Relaxed structures from a DFT study of interstitial B in In4AsP3 (P-43m)

They can include metastable forms and reference structures, such as a clean host or a free molecule. Learned potentials proposed many of the starting structures, and made any amorphous part.

A periodic cell (As6BIn24P18, charge +1), relaxed in r2SCAN+rVV10:
49
Lattice="-5.9341 -5.9341 5.9341 -5.9341 5.9341 5.9341 -5.9341 0 -11.8683" pbc="T T T"
In -7.36 -1.44 -10.383
In -7.501 1.467 -7.289
P -8.666 -2.762 -6.329
As -11.8 -0.051 -5.964
P -8.924 3.043 -5.909
As -6.038 -0.035 -5.786
In -10.268 -4.36 -5.417
In -13.146 -1.73 -4.458
In -10.319 1.485 -4.472
In -4.56 1.577 -4.387
In -7.521 -1.598 -4.326
B -10.364 -4.454 -3.243
P -14.682 -0.135 -3.086
P -3.076 -0.008 -3.041
P -11.759 3.017 -3.046
P -8.976 -0.045 -2.927
P -11.672 -3.208 -2.737
In -13.24 1.461 -1.718
In -4.43 -1.54 -1.511
In -7.481 1.499 -1.527
In -7.436 -4.37 -1.297
In -10.356 -1.479 -1.324
In -10.469 4.366 -1.302
As -5.941 -0.005 -0.055
P -8.922 2.909 0.046
As -11.966 0.034 0.052
P -8.918 -2.927 0.152
In -4.417 1.537 1.369
In -7.393 -1.454 1.549
In -7.478 4.407 1.528
In -13.592 -1.31 1.618
In -10.385 1.476 1.554
P -2.894 0.135 2.85
P -5.864 -2.985 2.897
P -5.944 2.886 2.892
P -12.004 -2.858 2.981
P -8.893 0.007 2.999
P -11.914 2.898 3.03
P -15.09 0.179 3.281
In -7.523 -4.402 4.235
In -4.398 -1.371 4.207
In -4.371 4.328 4.243
In -10.374 -1.492 4.418
In -7.421 1.494 4.458
As -6.027 5.823 5.58
P -8.845 -2.961 5.853
P -8.847 2.995 5.945
As -11.855 -0.042 5.992
In -10.257 1.454 7.411

A periodic cell (As12BIn48P36, charge +1), relaxed in r2SCAN+rVV10:
97
Lattice="5.9341 11.8683 5.9341 5.9341 5.9341 -11.8683 -5.9341 11.8683 -5.9341" pbc="T T T"
B 1.477 19.315 -15.098
P 0.024 14.871 -14.814
P 2.7 17.986 -14.575
In 4.41 25.25 -13.373
In 1.431 16.236 -13.186
In 4.417 19.414 -13.245
As 0.025 11.879 -11.883
As 5.904 17.803 -11.861
As 5.929 23.766 -11.855
P 3.011 8.89 -11.849
As 5.927 11.84 -11.844
P 3.023 14.808 -11.838
As -0.022 17.797 -11.725
P 2.995 20.825 -11.709
In 1.62 13.284 -10.38
In 4.602 10.179 -10.296
In 7.417 13.376 -10.345
In -1.548 16.285 -10.294
In 4.426 16.306 -10.321
In 1.503 19.331 -10.275
In 4.477 22.302 -10.262
P 0.117 14.817 -8.997
P 8.826 17.795 -8.967
P 2.985 5.97 -8.876
P -0.008 8.923 -8.915
P 3.068 11.761 -8.901
P 8.866 11.848 -8.881
P 5.927 14.832 -8.872
P 2.973 17.804 -8.862
P 5.97 20.785 -8.864
P 2.968 23.793 -8.861
P 6.095 8.67 -8.607
In -1.38 13.341 -7.628
In 1.471 10.394 -7.446
In 4.41 13.368 -7.429
In 1.503 16.278 -7.434
In 7.436 16.305 -7.425
In 4.447 19.319 -7.434
In 7.49 22.247 -7.422
In 1.501 22.266 -7.431
In 4.441 25.288 -7.419
In 7.501 10.406 -7.279
In 4.34 7.384 -7.242
P -2.752 15.08 -6.363
As -0.022 5.979 -5.96
As -0.038 17.785 -5.962
P 2.961 20.773 -5.96
P 2.962 2.997 -5.923
P -2.999 8.959 -5.939
P 2.914 8.979 -5.898
As -0.053 11.897 -5.917
As 5.923 11.912 -5.882
P 2.956 14.83 -5.915
P 8.936 14.883 -5.914
As 5.939 17.809 -5.913
In -4.338 13.503 -5.394
In 1.5 19.282 -4.496
In 4.436 22.227 -4.481
In 1.387 7.574 -4.449
In 4.415 10.394 -4.389
In -1.718 10.56 -4.391
In 1.477 13.389 -4.416
In 7.462 13.43 -4.41
In -1.545 16.3 -4.433
In 4.416 16.309 -4.418
In 10.408 16.359 -4.395
In 7.446 19.325 -4.422
P 2.927 6.08 -3.059
P -0.045 20.707 -3.057
P -2.961 5.952 -2.981
P -0.138 9.026 -2.983
P -0.054 14.839 -2.962
P 5.929 14.861 -2.953
P 2.947 17.828 -2.977
P 2.967 23.728 -3.031
P 5.914 8.935 -2.929
P 2.938 11.889 -2.949
In 1.443 4.591 -1.688
In 1.508 22.14 -1.661
In -1.496 7.439 -1.517
In 4.392 7.468 -1.498
In 1.465 10.376 -1.516
In 4.411 13.399 -1.51
In 1.471 16.331 -1.528
In 7.438 16.326 -1.505
In 4.402 19.356 -1.519
P 2.912 8.906 -0.002
As 5.906 11.884 -0.001
P 2.932 14.862 -0.034
In 4.396 16.33 1.449
In 4.393 10.367 1.478
In 1.469 13.413 1.469
In 7.426 13.39 1.479
In 1.512 19.342 1.505
P 5.902 14.869 2.905
In 4.327 13.412 4.29
As 5.832 11.777 5.663

A periodic cell (As6BIn24P18, charge -1), relaxed in r2SCAN+rVV10:
49
Lattice="-5.9341 -5.9341 5.9341 -5.9341 5.9341 5.9341 -5.9341 0 -11.8683" pbc="T T T"
In -7.396 -1.468 -10.383
P -8.829 0.033 -8.884
In -10.317 -1.459 -7.484
In -7.411 1.718 -7.469
In -10.317 4.381 -7.311
As -5.969 0.033 -5.99
As -11.773 -5.846 -5.848
P -9.049 -2.839 -5.768
P -9.063 2.785 -5.772
In -7.409 -1.443 -4.418
In -4.467 1.428 -4.397
In -10.601 1.246 -4.195
In -10.666 -4.058 -4.134
P -2.959 -0.079 -2.985
P -14.676 -0.135 -2.853
P -8.854 -0.061 -2.856
P -11.947 2.981 -2.885
B -12.095 -2.75 -2.757
P -12.504 -0.89 -2.447
In -10.181 -1.773 -1.458
In -4.415 -1.57 -1.494
In -7.411 1.525 -1.504
In -10.354 4.464 -1.533
In -13.53 1.695 -1.308
As -11.939 -0.097 -0.065
As -5.934 -0.039 -0.007
P -8.904 2.97 -0.031
P -8.787 -3.139 0.102
In -10.382 1.46 1.433
In -7.384 -1.567 1.527
In -13.532 -1.529 1.473
In -4.434 1.44 1.54
In -7.413 4.411 1.454
P -11.903 -2.95 2.918
P -8.882 -0.008 2.913
P -14.936 0.094 2.907
P -11.85 2.939 2.936
P -5.843 -3.028 2.956
P -5.891 3.004 2.952
In -7.443 1.547 4.346
In -7.364 -4.543 4.365
In -10.36 -1.521 4.351
In -13.33 1.423 4.377
P -8.993 -3.148 5.77
As -6.009 -0.041 5.819
As -11.784 -0.017 5.923
P -8.853 2.951 5.944
In -7.419 -1.803 7.134
In -10.22 1.414 7.48

A periodic cell (As6BIn24P18, charge -1), relaxed in r2SCAN+rVV10:
49
Lattice="-5.9341 -5.9341 5.9341 -5.9341 5.9341 5.9341 -5.9341 0 -11.8683" pbc="T T T"
In -7.434 1.569 -7.609
In -10.434 4.451 -7.324
P -9.15 -3.175 -6.465
As -5.795 0.148 -6.165
P -8.878 2.88 -5.956
As -11.616 -5.74 -5.719
In -7.494 -1.587 -5.445
In -13.207 4.412 -4.554
In -10.136 1.247 -4.402
In -4.476 1.429 -4.265
In -9.562 -3.63 -3.932
B -7.9 -2.01 -3.302
P -11.753 2.807 -3.074
P -11.856 -2.858 -3.011
P -3.013 -0.109 -2.86
P -6.041 2.9 -2.905
P -8.757 -0.352 -2.766
P -6.281 -2.837 -2.647
In -13.366 1.362 -1.734
In -10.329 4.37 -1.628
In -7.518 1.43 -1.397
In -10.548 -1.462 -1.312
In -4.527 -1.512 -1.345
P -9.063 -3.045 0.08
As -11.996 0.124 0.122
P -9.025 2.936 0.052
As -5.991 0.022 0.168
In -13.417 -1.558 1.509
In -7.649 -1.5 1.501
In -4.403 1.55 1.564
In -7.511 4.324 1.58
In -10.618 1.719 1.7
P -6.125 -3.021 2.863
P -2.909 -0.051 2.871
P -14.792 -0.008 2.97
P -9.069 0.058 2.988
P -5.956 2.937 3.049
In -4.589 -1.484 4.149
In -10.419 -1.567 4.435
In -7.492 1.463 4.45
In -7.36 -4.591 4.505
In -13.424 1.334 4.665
P -8.913 -3.044 5.861
As -5.894 -0.035 5.88
P -8.911 2.937 5.977
As -11.855 -0.14 6.075
In -7.447 -1.562 7.307
In -10.378 1.489 7.493
P -8.941 -0.162 8.811

A periodic cell (As6BIn24P18, atomic moments summing to 0.5 μB), relaxed in r2SCAN+rVV10:
49
Lattice="-5.9341 -5.9341 5.9341 -5.9341 5.9341 5.9341 -5.9341 0 -11.8683" pbc="T T T"
P -8.912 -0.158 -8.782
In -10.408 -1.636 -7.358
In -7.459 1.415 -7.39
In -10.358 4.31 -7.393
As -5.946 -0.07 -5.878
As -11.744 0.052 -5.871
P -8.841 2.929 -5.882
As -11.833 5.796 -5.854
P -8.91 -3.03 -5.84
In -10.364 -4.505 -4.383
In -7.455 -1.556 -4.353
In -4.428 1.42 -4.376
In -13.381 4.333 -4.353
In -10.274 1.52 -4.343
In -13.211 -1.324 -4.205
P -2.997 -0.154 -2.966
P -11.877 -3.051 -2.913
P -8.894 -0.057 -2.888
P -14.873 -0.019 -2.853
P -11.867 2.889 -2.895
P -5.929 2.883 -2.908
In -10.376 4.389 -1.476
In -7.472 -4.471 -1.448
In -10.364 -1.575 -1.446
In -4.45 -1.599 -1.449
In -7.419 1.416 -1.416
In -13.387 1.47 -1.41
As -11.863 -0.052 0.047
P -8.887 2.943 -0.016
P -8.931 -3.039 0.064
As -5.966 -0.14 0.087
In -10.375 1.543 1.467
In -7.468 -1.624 1.607
In -13.352 -1.549 1.573
In -4.402 1.314 1.588
In -7.422 4.302 1.558
P -8.911 0.061 2.884
P -14.836 -0.056 3.018
P -11.891 2.895 3.012
P -5.91 2.852 3.008
P -5.977 -3.121 3.061
In -10.515 -1.324 4.289
In -7.495 -4.675 4.513
In -7.444 1.439 4.479
P -8.351 -2.06 5.447
As -11.916 -0.029 6.018
P -8.902 2.892 5.988
B -8.985 -3.61 6.089
In -10.365 1.464 7.499

A periodic cell (As6BIn24P18, charge +2, atomic moments summing to 0.6 μB), relaxed in r2SCAN+rVV10:
49
Lattice="-5.9341 -5.9341 5.9341 -5.9341 5.9341 5.9341 -5.9341 0 -11.8683" pbc="T T T"
In -7.408 1.342 -7.649
In -10.345 -1.548 -7.453
P -9.053 2.735 -6.268
P -8.827 -3.009 -5.987
As -5.942 0.006 -5.963
In -10.279 -4.527 -4.577
In -13.311 -1.579 -4.454
In -7.4 -1.55 -4.459
In -10.367 1.452 -4.461
P -11.764 -3.098 -3.053
P -11.829 2.994 -3.06
P -8.839 -0.006 -3.042
P -3.064 0.062 -2.963
P -5.988 -3.003 -2.927
P -6.132 3.125 -2.746
In -10.271 -1.572 -1.665
In -13.359 1.53 -1.659
In -4.441 -1.526 -1.523
In -7.571 1.421 -1.358
In -10.398 4.312 -1.427
In -7.397 -4.399 -1.34
As -11.713 0.078 -0.228
P -8.95 -2.936 0.032
As -5.944 -0.049 -0.002
P -8.999 2.889 0.116
In -13.381 -1.626 0.609
In -10.457 -4.362 1.495
In -7.431 -1.53 1.542
In -4.467 1.475 1.493
In -7.549 4.438 1.532
In -10.422 1.425 1.637
B -13.339 -1.507 2.899
P -3.003 -0.108 2.86
P -6.032 2.914 2.892
P -5.923 -2.996 2.972
P -8.923 -0.078 3.006
P -14.621 -0.201 3.097
In -4.503 4.402 4.231
In -7.437 -4.442 4.411
In -7.453 1.457 4.424
In -10.309 -1.463 4.609
As -5.919 -0.047 5.902
P -8.917 2.926 5.885
As -5.907 5.865 5.853
P -8.881 -3.041 5.969
As -11.884 -0.014 6.052
In -7.446 4.389 7.339
In -10.332 1.515 7.46
P -8.856 -0.052 8.836

A periodic cell (As6BIn24P18, charge +3), relaxed in HSE06:
49
Lattice="-5.9341 -5.9341 5.9341 -5.9341 5.9341 5.9341 -5.9341 0 -11.8683" pbc="T T T"
In -7.47 1.488 -7.511
P -8.846 -2.916 -5.979
P -8.984 2.9 -6.046
As -5.968 0.047 -5.95
As -11.847 5.875 -5.949
In -10.565 -4.168 -4.683
In -13.344 -1.485 -4.443
In -7.454 -1.447 -4.415
In -10.401 1.513 -4.449
P -5.954 -2.9 -2.973
P -2.956 0.03 -2.954
P -8.908 0.06 -2.993
P -11.869 2.998 -2.994
P -11.862 -2.94 -2.937
In -10.374 -1.417 -1.551
In -13.389 1.53 -1.581
In -7.479 -4.166 -1.452
In -4.447 -1.461 -1.521
In -7.561 1.517 -1.412
In -10.403 4.338 -1.406
As -11.915 0.031 -0.053
As -5.935 0.044 -0.029
P -8.967 -2.815 0.055
P -9.033 2.877 0.124
In -13.449 -1.557 1.238
In -10.233 -4.511 1.385
In -1.536 -1.507 1.504
In -7.394 -1.44 1.516
In -4.456 1.515 1.506
In -7.538 4.363 1.515
In -10.481 1.432 1.597
P -5.936 -2.984 2.917
P -2.988 0 2.92
P -5.95 2.994 2.929
P -8.863 0.037 2.963
P -12.076 -2.662 3.191
P -14.459 -0.286 3.27
B -12.894 -1.114 4.045
In -7.386 -4.441 4.413
In -4.426 -1.493 4.378
In -7.406 1.535 4.414
In -10.059 -1.529 4.478
As -12.022 -0.158 5.71
As -5.931 -0.007 5.899
P -8.904 2.992 5.865
P -8.813 -3.045 5.99
In -10.283 1.585 7.427
P -8.914 0.003 8.836
In -10.363 -1.498 10.278

A periodic cell (As6BIn24P18, charge +2, net moment 1 μB), relaxed in HSE06:
49
Lattice="-5.9341 -5.9341 5.9341 -5.9341 5.9341 5.9341 -5.9341 0 -11.8683" pbc="T T T"
As -5.944 -0.023 -11.754
In -7.437 1.493 -7.473
P -8.917 -3.005 -5.99
As -5.915 -0.07 -6.021
P -8.873 2.884 -5.899
In -7.455 -1.539 -4.53
In -10.317 -4.429 -4.411
In -13.366 -1.534 -4.398
In -10.398 1.46 -4.445
P -8.931 -0.098 -3.058
P -5.82 2.833 -3.053
P -11.963 2.912 -3.055
P -11.852 -2.999 -2.973
P -14.848 -0.079 -2.926
P -2.749 -0.225 -2.822
In -7.416 1.379 -1.701
In -10.446 4.4 -1.709
In -10.352 -1.552 -1.515
In -13.379 1.463 -1.517
In -4.491 -1.629 -1.41
In -16.226 -1.469 -1.319
P -9.056 2.767 -0.313
P -8.83 -3.016 -0.052
As -11.851 -0.039 -0.028
As -5.966 0.009 -0.027
In -7.519 4.38 0.665
In -10.267 -4.55 1.363
In -13.3 -1.587 1.472
In -7.42 -1.549 1.478
In -1.621 -1.504 1.521
In -10.366 1.467 1.478
In -4.506 1.56 1.467
P -14.781 -0.06 2.903
P -8.856 -0.001 2.899
P -11.838 2.996 2.873
P -5.977 -3.004 2.984
P -3.063 0.053 2.963
B -7.394 4.405 2.985
P -6.094 3.128 3.152
In -10.287 -1.57 4.288
In -13.356 1.533 4.278
In -4.448 -1.531 4.406
In -7.558 1.439 4.545
In -7.37 -4.398 4.579
As -11.736 0.07 5.723
P -8.936 -2.942 5.95
As -5.956 -0.048 5.922
P -8.995 2.886 6.033
In -10.411 1.41 7.56

A periodic cell (As6BIn24P18, charge +1), relaxed in HSE06:
49
Lattice="-5.9341 -5.9341 5.9341 -5.9341 5.9341 5.9341 -5.9341 0 -11.8683" pbc="T T T"
In -7.62 1.362 -7.276
P -8.88 -2.967 -5.945
As -11.852 0.011 -5.936
As -5.9 -0.004 -5.925
P -8.991 2.961 -5.858
In -10.266 -4.509 -4.478
In -7.429 -1.515 -4.432
In -10.436 1.523 -4.352
B -11.574 -3.239 -3.195
P -8.884 0.022 -2.99
P -2.963 0.009 -2.961
P -5.928 2.961 -2.958
P -5.942 -2.92 -2.925
P -11.905 2.997 -2.93
P -12.6 -2.222 -2.237
In -7.426 -4.435 -1.521
In -4.417 -1.474 -1.485
In -13.379 1.508 -1.506
In -7.437 1.526 -1.492
In -10.34 4.427 -1.518
In -10.192 -1.345 -1.333
P -8.878 -2.997 0.025
As -5.946 0.01 0.009
P -8.903 2.979 0.007
As -11.861 0.072 0.076
In -10.361 -4.42 1.537
In -13.352 -1.539 1.505
In -7.461 -1.468 1.523
In -1.505 -1.499 1.502
In -4.473 1.522 1.524
In -7.447 4.446 1.504
In -10.36 1.583 1.569
P -3.004 -0.013 2.948
P -5.979 -2.931 2.977
P -14.787 -0.038 2.959
P -8.917 0.026 2.982
P -5.96 2.977 2.97
In -7.436 -4.427 4.428
In -10.378 -1.489 4.419
In -4.436 -1.536 4.431
In -7.453 1.522 4.436
In -4.454 4.418 4.421
P -8.944 -2.996 5.92
As -11.869 0.013 5.94
P -8.906 2.984 5.942
As -5.934 5.929 5.925
In -7.65 -1.331 7.287
In -10.424 1.581 7.433
P -8.998 0.082 8.906

A periodic cell (As6BIn24P18, net moment 1 μB), relaxed in HSE06:
49
Lattice="-5.9341 -5.9341 5.9341 -5.9341 5.9341 5.9341 -5.9341 0 -11.8683" pbc="T T T"
P -8.949 -0.084 -8.82
In -7.47 1.53 -7.479
In -10.384 -1.584 -7.376
As -5.957 0.007 -5.993
P -8.933 2.991 -5.988
P -8.904 -2.97 -5.877
In -10.376 1.536 -4.469
In -10.43 -4.413 -4.438
In -7.443 -1.464 -4.436
In -13.237 -1.279 -4.151
P -3.012 -0.058 -3.123
P -5.945 -2.945 -2.997
P -8.907 0.039 -2.998
P -11.89 3.005 -3.027
P -11.775 -2.918 -2.858
In -7.444 -4.427 -1.556
In -4.417 -1.496 -1.563
In -7.433 1.568 -1.597
In -10.375 4.444 -1.562
In -13.382 1.593 -1.51
In -10.266 -1.466 -1.449
As -11.873 0.042 -0.05
As -5.913 0.06 -0.087
P -8.915 2.974 -0.084
P -8.834 -2.955 0.006
In -10.393 -4.402 1.427
In -13.421 -1.455 1.425
In -10.379 1.559 1.45
In -7.435 4.425 1.382
In -7.398 -1.44 1.463
In -1.536 -1.448 1.468
In -4.555 1.406 1.666
P -11.912 -2.92 2.838
P -5.911 -2.933 2.897
P -14.868 0.02 2.92
P -8.901 0.059 2.875
P -5.992 3.015 2.962
In -7.525 -4.416 4.184
In -10.344 -1.516 4.265
In -7.49 1.528 4.402
In -4.484 4.463 4.44
B -9 -2.955 5.313
As -11.833 -0.014 5.832
As -6.02 -5.853 5.856
As -5.965 0.015 5.909
P -8.914 3 5.901
P -8.27 -3.479 6.852
In -10.381 1.525 7.363
P -8.977 0.107 8.96

A periodic cell (As6BIn24P18, charge -1), relaxed in HSE06:
49
Lattice="-5.9341 -5.9341 5.9341 -5.9341 5.9341 5.9341 -5.9341 0 -11.8683" pbc="T T T"
In -7.441 -1.288 -10.016
In -7.457 1.616 -7.416
In -10.44 4.328 -7.351
P -8.943 -2.958 -5.992
As -5.951 0.03 -5.977
P -8.929 2.962 -5.851
In -10.398 -4.419 -4.48
In -7.477 -1.49 -4.491
In -10.477 1.506 -4.433
P -5.935 -2.917 -3.063
P -11.902 -2.936 -3.028
P -8.945 -0.001 -3.018
P -2.977 0.017 -3.026
P -5.956 2.967 -2.998
P -11.773 3.028 -2.848
In -7.408 -4.397 -1.617
In -10.38 -1.511 -1.555
In -13.432 1.524 -1.595
In -7.452 1.48 -1.553
In -4.313 -1.606 -1.527
In -10.264 4.461 -1.445
P -8.92 -3.018 -0.108
As -11.914 0.005 -0.08
As -5.891 -0.035 -0.103
As -0.093 -0.024 0.029
P -8.825 2.975 0.008
In -7.432 -1.568 1.342
In -10.404 1.517 1.413
In -4.47 1.539 1.429
In -10.373 -4.415 1.47
In -13.38 -1.473 1.495
In -7.384 4.499 1.472
P -8.975 -0.148 2.72
P -14.843 0.03 2.93
P -5.934 2.975 2.896
P -6.006 -2.928 2.969
P -3.097 0.169 3.091
In -7.621 1.469 4.097
In -7.486 -4.43 4.405
In -10.355 -1.511 4.361
In -4.528 -1.46 4.47
B -8.889 2.82 5.35
P -8.918 -2.95 5.893
As -11.821 0.063 5.859
As -6.084 0.093 5.854
P -8.186 2.425 6.996
In -7.504 -1.442 7.415
In -10.442 1.48 7.575
P -9.008 -0.11 8.997

A periodic cell (As6BIn24P18, charge -1, net moment 2 μB), relaxed in HSE06:
49
Lattice="-5.9341 -5.9341 5.9341 -5.9341 5.9341 5.9341 -5.9341 0 -11.8683" pbc="T T T"
In -7.198 -1.221 -10.096
In -7.456 1.584 -7.434
P -8.903 -2.944 -6.004
As -5.939 0.034 -5.965
P -8.936 2.976 -5.906
In -10.354 -4.369 -4.473
In -7.479 -1.47 -4.488
In -10.464 1.529 -4.454
P -5.99 -2.939 -3.061
P -11.899 -2.934 -3.02
P -8.954 0.01 -3.019
P -3.012 -0.011 -2.97
P -5.979 2.954 -3.004
P -11.719 3.041 -2.814
In -7.447 -4.407 -1.579
In -13.434 1.536 -1.64
In -4.392 -1.661 -1.521
In -10.386 -1.502 -1.542
In -7.461 1.475 -1.538
In -10.232 4.459 -1.395
P -8.924 -2.983 -0.058
As -11.945 0.004 -0.091
As -5.911 -0.036 -0.079
P -8.854 2.921 0.055
In -7.452 -1.513 1.42
In -10.447 1.486 1.446
In -10.368 -4.421 1.494
In -13.399 -1.481 1.487
In -4.474 1.522 1.458
In -7.453 4.425 1.543
P -8.99 -0.08 2.843
P -5.957 -2.966 2.896
P -14.858 0.025 2.937
P -3.015 0.096 3.01
P -5.97 2.94 2.973
In -7.638 1.515 4.302
In -7.478 -4.4 4.373
In -10.405 -1.531 4.384
In -4.47 -1.511 4.394
In -4.444 4.391 4.418
B -9.227 2.725 5.577
As -6.004 0.033 5.828
As -5.912 -5.861 5.876
P -8.926 -2.955 5.903
As -11.957 -0.055 5.865
P -7.971 2.501 6.898
In -10.449 1.533 7.28
In -7.484 -1.446 7.4
P -9.017 -0.009 8.854

A periodic cell (As6BIn24P18, charge +3), relaxed in DD-RSH-CAM:
49
Lattice="-5.9341 -5.9341 5.9341 -5.9341 5.9341 5.9341 -5.9341 0 -11.8683" pbc="T T T"
In -7.465 1.481 -7.51
P -9.003 2.882 -6.056
P -8.843 -2.934 -5.968
As -5.959 0.062 -5.929
As -11.833 5.866 -5.929
In -10.491 -4.242 -4.616
In -13.321 -1.501 -4.441
In -7.452 -1.45 -4.423
In -10.416 1.508 -4.44
P -5.96 -2.896 -2.965
P -8.904 0.064 -2.996
P -2.959 0.052 -2.951
P -11.869 3.013 -2.989
P -11.841 -2.962 -2.934
In -10.368 -1.414 -1.553
In -13.397 1.537 -1.596
In -4.438 -1.458 -1.527
In -7.505 -4.141 -1.439
In -7.568 1.529 -1.414
In -10.402 4.357 -1.402
As -11.916 0.04 -0.064
As -5.936 0.048 -0.042
P -8.983 -2.798 0.081
P -9.044 2.881 0.128
In -13.458 -1.563 1.2
In -10.289 -4.444 1.455
In -1.55 -1.516 1.497
In -7.378 -1.439 1.519
In -4.464 1.506 1.516
In -7.552 4.384 1.503
In -10.492 1.425 1.608
P -5.924 -3.002 2.907
P -2.991 -0.012 2.929
P -5.958 3.009 2.916
P -8.858 0.037 2.962
P -12.072 -2.65 3.176
P -14.47 -0.264 3.239
B -12.886 -1.082 4.004
In -7.365 -4.445 4.424
In -4.424 -1.518 4.387
In -7.402 1.544 4.407
In -10.036 -1.541 4.486
As -12.021 -0.148 5.691
As -5.931 -0.01 5.888
P -8.911 2.984 5.859
P -8.804 -3.064 6.007
In -10.306 1.544 7.386
P -8.909 -0.006 8.82
In -10.362 -1.494 10.271

A periodic cell (As6BIn24P18, charge +2, net moment 1 μB), relaxed in DD-RSH-CAM:
49
Lattice="-5.9341 -5.9341 5.9341 -5.9341 5.9341 5.9341 -5.9341 0 -11.8683" pbc="T T T"
As -5.945 -0.023 -11.753
In -7.436 1.492 -7.475
P -8.918 -3.006 -5.992
As -5.913 -0.069 -6.021
P -8.871 2.88 -5.897
In -7.457 -1.539 -4.532
In -10.315 -4.43 -4.409
In -13.365 -1.535 -4.399
In -10.398 1.46 -4.443
P -8.934 -0.1 -3.058
P -5.814 2.827 -3.055
P -11.968 2.912 -3.058
P -11.851 -2.998 -2.973
P -14.847 -0.083 -2.924
P -2.749 -0.224 -2.823
In -7.416 1.379 -1.704
In -10.447 4.4 -1.713
In -10.351 -1.553 -1.512
In -13.379 1.462 -1.518
In -4.49 -1.627 -1.41
In -16.225 -1.473 -1.317
P -9.062 2.761 -0.318
P -8.829 -3.017 -0.051
As -11.851 -0.038 -0.025
As -5.966 0.013 -0.026
In -7.524 4.378 0.665
In -10.258 -4.556 1.365
In -13.297 -1.591 1.475
In -7.42 -1.549 1.477
In -1.627 -1.501 1.522
In -10.365 1.469 1.482
In -4.511 1.567 1.469
P -14.777 -0.062 2.904
P -8.852 0.001 2.898
P -11.837 3.002 2.871
P -5.98 -3.004 2.984
P -3.067 0.059 2.962
B -7.393 4.407 2.99
P -6.094 3.13 3.151
In -10.286 -1.57 4.285
In -13.353 1.535 4.276
In -4.447 -1.532 4.402
In -7.557 1.442 4.544
In -7.374 -4.396 4.579
As -11.733 0.072 5.724
As -5.954 -0.048 5.919
P -8.939 -2.939 5.95
P -8.998 2.885 6.036
In -10.412 1.408 7.565

A periodic cell (As6BIn24P18, charge +1), relaxed in DD-RSH-CAM:
49
Lattice="-5.9341 -5.9341 5.9341 -5.9341 5.9341 5.9341 -5.9341 0 -11.8683" pbc="T T T"
In -7.62 1.365 -7.28
P -8.881 -2.967 -5.944
As -11.849 0.009 -5.936
As -5.898 -0.003 -5.927
P -8.993 2.96 -5.856
In -10.267 -4.506 -4.474
In -7.428 -1.515 -4.433
In -10.438 1.523 -4.349
B -11.579 -3.233 -3.19
P -8.882 0.021 -2.993
P -2.963 0.009 -2.961
P -5.929 2.961 -2.958
P -5.942 -2.918 -2.924
P -11.907 2.999 -2.928
P -12.606 -2.215 -2.231
In -7.425 -4.436 -1.522
In -4.415 -1.474 -1.484
In -13.38 1.506 -1.506
In -7.438 1.526 -1.494
In -10.338 4.426 -1.519
In -10.191 -1.348 -1.336
P -8.877 -3 0.024
As -5.946 0.01 0.009
P -8.903 2.978 0.007
As -11.86 0.072 0.075
In -10.361 -4.42 1.538
In -13.351 -1.54 1.504
In -7.463 -1.469 1.523
In -1.505 -1.499 1.502
In -4.473 1.523 1.525
In -7.447 4.445 1.505
In -10.359 1.585 1.571
P -3.004 -0.013 2.945
P -5.981 -2.93 2.977
P -14.786 -0.039 2.959
P -8.918 0.026 2.983
P -5.961 2.977 2.971
In -7.437 -4.428 4.428
In -10.377 -1.491 4.419
In -4.434 -1.537 4.428
In -7.452 1.52 4.436
In -4.452 4.417 4.421
P -8.943 -2.998 5.919
As -11.868 0.012 5.94
P -8.904 2.983 5.942
As -5.934 5.93 5.926
In -7.649 -1.334 7.289
In -10.425 1.584 7.433
P -8.999 0.082 8.905

A periodic cell (As6BIn24P18, net moment 1 μB), relaxed in DD-RSH-CAM:
49
Lattice="-5.9341 -5.9341 5.9341 -5.9341 5.9341 5.9341 -5.9341 0 -11.8683" pbc="T T T"
P -8.952 -0.087 -8.819
In -7.472 1.531 -7.486
In -10.384 -1.589 -7.372
As -5.958 0.009 -5.996
P -8.932 2.989 -5.989
P -8.902 -2.973 -5.872
In -10.376 1.536 -4.471
In -10.433 -4.414 -4.437
In -7.442 -1.463 -4.435
In -13.239 -1.276 -4.149
P -3.013 -0.059 -3.125
P -5.946 -2.945 -2.996
P -8.908 0.04 -2.999
P -11.89 3.005 -3.029
P -11.772 -2.916 -2.858
In -7.445 -4.428 -1.557
In -4.416 -1.498 -1.563
In -7.433 1.569 -1.599
In -10.375 4.443 -1.563
In -13.383 1.596 -1.511
In -10.262 -1.465 -1.446
As -11.874 0.042 -0.052
As -5.911 0.063 -0.09
P -8.916 2.972 -0.085
P -8.831 -2.957 0.009
In -10.393 -4.402 1.428
In -13.423 -1.455 1.425
In -7.436 4.424 1.38
In -7.395 -1.438 1.463
In -1.536 -1.446 1.468
In -10.379 1.56 1.451
In -4.555 1.409 1.668
P -11.912 -2.918 2.836
P -5.91 -2.933 2.898
P -14.869 0.02 2.92
P -8.901 0.059 2.874
P -5.995 3.019 2.962
In -7.525 -4.417 4.183
In -10.342 -1.518 4.266
In -7.492 1.53 4.4
In -4.482 4.46 4.44
B -8.997 -2.956 5.322
As -11.832 -0.015 5.832
As -6.021 -5.853 5.853
As -5.968 0.014 5.906
P -8.912 3.001 5.902
P -8.263 -3.485 6.857
In -10.381 1.527 7.362
P -8.981 0.11 8.962
